Relaxed structures: F-43m BN(110) on C2/c SrAl4O7(001)

6 cells of BN(110) on 1 of SrAl4O7(001), with [1-10] along [1-10]; the film is strained by +4.0% and +1.9% in the plane and −0.4% along its normal. The learned potential PET-MAD placed the film on the substrate, for up to three pairs of terminations. DFT then relaxed up to 6 Å on each side of the interface, with the rest of the substrate held and the rest of the film rigid, and the same atoms of each slab alone.

The interface (28 Al, 66 B, 66 N, 49 O and 7 Sr atoms), relaxed in r2SCAN+rVV10:
216
Lattice="7.9122 0 0 2.7804 7.4076 0 0 0 44.8" pbc="T T F"
O 5.513 3.321 6.743
O 0.532 1.314 6.902
O 4.461 6.036 7.259
O 9.415 6.733 7.337
Sr 5.153 1.319 7.512
Al 3.204 7.108 7.545
Al 1.596 2.304 7.699
Al 5.341 4.657 7.76
O 1.522 3.929 8.107
Al 8.683 5.45 8.16
O 6.952 5.383 8.393
O 2.767 1.572 8.744
O 4.817 4.062 9.397
O 3.344 7.302 9.44
O 6.145 1.507 9.844
Al 2.119 0.539 10.031
O 8.833 5.983 9.996
Al 7.032 5.622 10.16
Al 6.975 0.094 10.344
Sr 2.61 3.799 10.35
Al 5.638 3.017 10.511
O 6.074 6.898 10.749
O 6.924 4.131 11.118
O 1.726 1.633 11.364
O 4.561 2.734 11.869
O 7.341 0.217 12.132
O 2.946 4.882 12.517
Al 0.644 1.4 12.71
Sr 3.811 0.555 12.948
Al 7.205 4.337 12.871
O 8.051 5.855 12.948
Al 9.769 6.114 13.026
Al 4.132 3.816 13.186
O 7.976 2.885 13.38
O 5.666 4.538 13.765
O 1.507 0.618 14.028
O 3.533 2.873 14.527
O 10.066 6.361 14.79
O 4.976 0.606 15.175
Al 3.688 7.082 15.369
Al 5.962 4.785 15.53
Sr 1.229 2.936 15.607
O 7.681 5.043 15.607
Al 8.527 6.562 15.684
Al 4.395 2.091 15.845
O 4.874 6.017 16.039
O 5.61 3.274 16.424
O 0.478 0.757 16.686
O 3.302 1.861 17.186
O 8.862 6.752 17.449
O 1.686 4.009 17.834
Al 7.297 0.527 18.028
Al 5.945 3.464 18.188
O 6.791 4.983 18.266
Al 8.51 5.241 18.343
Sr 5.331 7.09 18.266
Al 2.872 2.943 18.504
O 6.716 2.012 18.697
O 4.406 3.665 19.082
O 3.043 7.12 19.293
O 2.282 2.047 19.875
O 8.763 5.467 20.069
Al 2.388 6.19 20.619
O 6.414 7.207 20.598
Al 4.678 3.939 20.874
Sr 7.799 2.006 21.006
Al 7.341 5.831 21.063
Al 3.196 1.367 21.212
O 6.323 4.386 21.299
O 3.581 5.164 21.286
O 4.45 2.47 21.835
O 9.799 7.271 21.846
O 2.194 1.384 22.643
O 7.789 5.869 22.749
O 8.028 3.177 23.081
Sr 4.432 6.438 23.223
Al 6.969 4.461 23.404
Al 9.096 6.944 23.493
Al 4.35 2.515 23.732
Al 1.527 2.566 23.785
O 5.119 0.759 23.937
O 2.815 3.759 24.049
O 5.389 3.961 24.007
O 7.816 0.225 24.178
B 2.756 4.629 25.335
N 9.29 5.491 25.315
B 7.822 0.943 25.407
B 5.301 1.067 25.412
B 5.334 4.634 25.444
N 6.714 5.414 25.362
N 4.054 5.475 25.45
N 1.366 1.779 25.451
N 3.933 1.846 25.506
N 6.603 1.849 25.514
B 2.659 1.113 25.73
B 8.025 4.794 25.682
B 4.029 6.423 26.63
B 6.734 6.475 26.621
B 9.347 6.48 26.628
N 5.419 7.356 26.624
N 8.038 7.376 26.616
B 6.616 2.737 26.669
B 1.375 2.784 26.689
B 3.98 2.809 26.706
N 2.684 3.7 26.674
N 5.324 3.671 26.677
N 7.996 3.678 26.668
N 10.668 7.363 26.666
B 5.284 0.909 27.939
B 7.9 0.887 27.939
B 2.708 4.626 27.941
B 5.341 4.611 27.94
N 6.692 5.545 27.93
N 9.318 5.548 27.936
B 2.646 0.925 27.987
N 1.347 1.832 27.95
N 3.977 1.839 27.962
N 6.619 1.831 27.974
B 7.992 4.629 27.974
N 4.053 5.541 27.955
B 1.357 2.758 29.214
B 3.995 2.758 29.214
B 6.632 2.758 29.214
N 2.696 3.686 29.214
N 5.334 3.686 29.214
N 7.971 3.686 29.214
B 4.066 6.462 29.214
B 6.704 6.462 29.214
B 9.341 6.462 29.214
N 5.405 7.389 29.214
N 8.043 7.389 29.214
N 10.68 7.389 29.214
B 2.64 0.906 30.485
B 5.278 0.906 30.485
B 7.915 0.906 30.485
N 1.342 1.834 30.485
N 3.979 1.834 30.485
N 6.617 1.834 30.485
B 2.712 4.61 30.485
B 5.349 4.61 30.485
B 7.987 4.61 30.485
N 4.051 5.537 30.485
N 6.688 5.537 30.485
N 9.326 5.537 30.485
B 1.357 2.758 31.756
B 3.995 2.758 31.756
B 6.632 2.758 31.756
N 2.696 3.686 31.756
N 5.334 3.686 31.756
N 7.971 3.686 31.756
B 4.066 6.462 31.756
B 6.704 6.462 31.756
B 9.341 6.462 31.756
N 5.405 7.389 31.756
N 8.043 7.389 31.756
N 10.68 7.389 31.756
B 2.64 0.906 33.028
B 5.278 0.906 33.028
B 7.915 0.906 33.028
N 1.342 1.834 33.028
N 3.979 1.834 33.028
N 6.617 1.834 33.028
B 2.712 4.61 33.028
B 5.349 4.61 33.028
B 7.987 4.61 33.028
N 4.051 5.537 33.028
N 6.688 5.537 33.028
N 9.326 5.537 33.028
B 1.357 2.758 34.299
B 3.995 2.758 34.299
B 6.632 2.758 34.299
N 2.696 3.686 34.299
N 5.334 3.686 34.299
N 7.971 3.686 34.299
B 4.066 6.462 34.299
B 6.704 6.462 34.299
B 9.341 6.462 34.299
N 5.405 7.389 34.299
N 8.043 7.389 34.299
N 10.68 7.389 34.299
B 2.641 0.912 35.544
B 5.279 0.912 35.544
B 7.916 0.912 35.544
B 2.713 4.616 35.544
B 5.35 4.616 35.544
B 7.987 4.616 35.544
N 1.342 1.835 35.557
N 3.979 1.835 35.557
N 6.616 1.835 35.557
N 4.051 5.539 35.557
N 6.688 5.539 35.557
N 9.325 5.539 35.557
B 1.358 2.763 36.886
B 3.995 2.763 36.886
B 6.632 2.763 36.886
N 2.694 3.657 36.874
N 5.332 3.657 36.874
N 7.969 3.657 36.874
B 4.066 6.466 36.886
B 6.704 6.466 36.886
B 9.341 6.466 36.886
N 2.766 7.361 36.874
N 5.403 7.361 36.874
N 8.041 7.361 36.874
B 2.644 1.103 37.862
B 5.282 1.103 37.862
B 7.919 1.103 37.862
B 2.716 4.807 37.862
B 5.353 4.807 37.862
B 7.991 4.807 37.862
N 1.333 1.751 38.066
N 3.97 1.751 38.066
N 6.607 1.751 38.066
N 4.041 5.455 38.066
N 6.679 5.455 38.066
N 9.316 5.455 38.066

The strained slab of F-43m BN(110) alone (66 B and 66 N atoms), relaxed in r2SCAN+rVV10:
132
Lattice="7.9122 0 0 2.7804 7.4076 0 0 0 25.92" pbc="T T F"
N 4 5.5 6.646
N 6.639 5.5 6.648
N 9.276 5.5 6.647
N 1.29 1.794 6.652
N 3.928 1.793 6.651
N 6.564 1.794 6.651
B 2.603 1.138 6.846
B 5.24 1.138 6.848
B 7.877 1.139 6.847
B 2.676 4.843 6.845
B 5.314 4.845 6.844
B 7.951 4.843 6.843
B 1.317 2.81 7.825
B 3.954 2.809 7.824
B 6.591 2.808 7.825
N 2.655 3.704 7.843
N 5.292 3.706 7.844
N 7.929 3.704 7.843
B 4.024 6.511 7.823
B 6.662 6.513 7.823
B 9.3 6.513 7.822
N 5.362 7.406 7.845
N 8.001 7.406 7.846
N 10.638 7.407 7.846
B 2.599 0.957 9.169
B 5.236 0.957 9.17
B 7.874 0.958 9.171
N 1.302 1.881 9.162
N 3.94 1.881 9.162
N 6.576 1.88 9.163
B 2.668 4.66 9.169
B 5.309 4.664 9.171
B 7.945 4.661 9.17
N 4.008 5.585 9.163
N 6.65 5.588 9.162
N 9.285 5.587 9.161
N 2.584 0.024 10.421
N 5.222 0.024 10.421
N 7.859 0.024 10.421
B 1.317 2.801 10.421
B 3.954 2.801 10.421
B 6.591 2.801 10.421
N 2.656 3.728 10.421
N 5.293 3.728 10.421
N 7.93 3.728 10.421
B 4.025 6.504 10.421
B 6.663 6.504 10.421
B 9.3 6.504 10.421
B 2.6 0.949 11.692
B 5.237 0.949 11.692
B 7.874 0.949 11.692
N 1.301 1.876 11.692
N 3.939 1.876 11.692
N 6.576 1.876 11.692
B 2.671 4.653 11.692
B 5.308 4.653 11.692
B 7.946 4.653 11.692
N 4.01 5.58 11.692
N 6.648 5.58 11.692
N 9.285 5.58 11.692
N 2.584 0.024 12.964
N 5.222 0.024 12.964
N 7.859 0.024 12.964
B 1.317 2.801 12.964
B 3.954 2.801 12.964
B 6.591 2.801 12.964
N 2.656 3.728 12.964
N 5.293 3.728 12.964
N 7.93 3.728 12.964
B 4.025 6.504 12.964
B 6.663 6.504 12.964
B 9.3 6.504 12.964
B 2.6 0.949 14.235
B 5.237 0.949 14.235
B 7.874 0.949 14.235
N 1.301 1.876 14.235
N 3.939 1.876 14.235
N 6.576 1.876 14.235
B 2.671 4.653 14.235
B 5.308 4.653 14.235
B 7.946 4.653 14.235
N 4.01 5.58 14.235
N 6.648 5.58 14.235
N 9.285 5.58 14.235
N 2.584 0.024 15.506
N 5.222 0.024 15.506
N 7.859 0.024 15.506
B 1.317 2.801 15.506
B 3.954 2.801 15.506
B 6.591 2.801 15.506
N 2.656 3.728 15.506
N 5.293 3.728 15.506
N 7.93 3.728 15.506
B 4.025 6.504 15.506
B 6.663 6.504 15.506
B 9.3 6.504 15.506
B 2.6 0.955 16.751
B 5.238 0.955 16.751
B 7.875 0.955 16.751
N 1.301 1.878 16.764
N 3.938 1.878 16.764
N 6.576 1.878 16.764
B 2.672 4.659 16.751
B 5.309 4.659 16.751
B 7.947 4.659 16.751
N 4.01 5.582 16.764
N 6.647 5.582 16.764
N 9.285 5.582 16.764
B 1.317 2.805 18.093
B 3.954 2.805 18.093
B 6.592 2.805 18.093
N 2.654 3.7 18.081
N 5.291 3.7 18.081
N 7.928 3.7 18.081
B 4.026 6.509 18.093
B 6.663 6.509 18.093
B 9.301 6.509 18.093
N 5.362 7.404 18.081
N 8 7.404 18.081
N 10.637 7.404 18.081
B 2.604 1.146 19.07
B 5.241 1.146 19.07
B 7.878 1.146 19.07
B 2.675 4.849 19.07
B 5.313 4.849 19.07
B 7.95 4.849 19.07
N 1.292 1.794 19.273
N 3.929 1.794 19.273
N 6.567 1.794 19.273
N 4.001 5.498 19.273
N 6.638 5.498 19.273
N 9.275 5.498 19.273
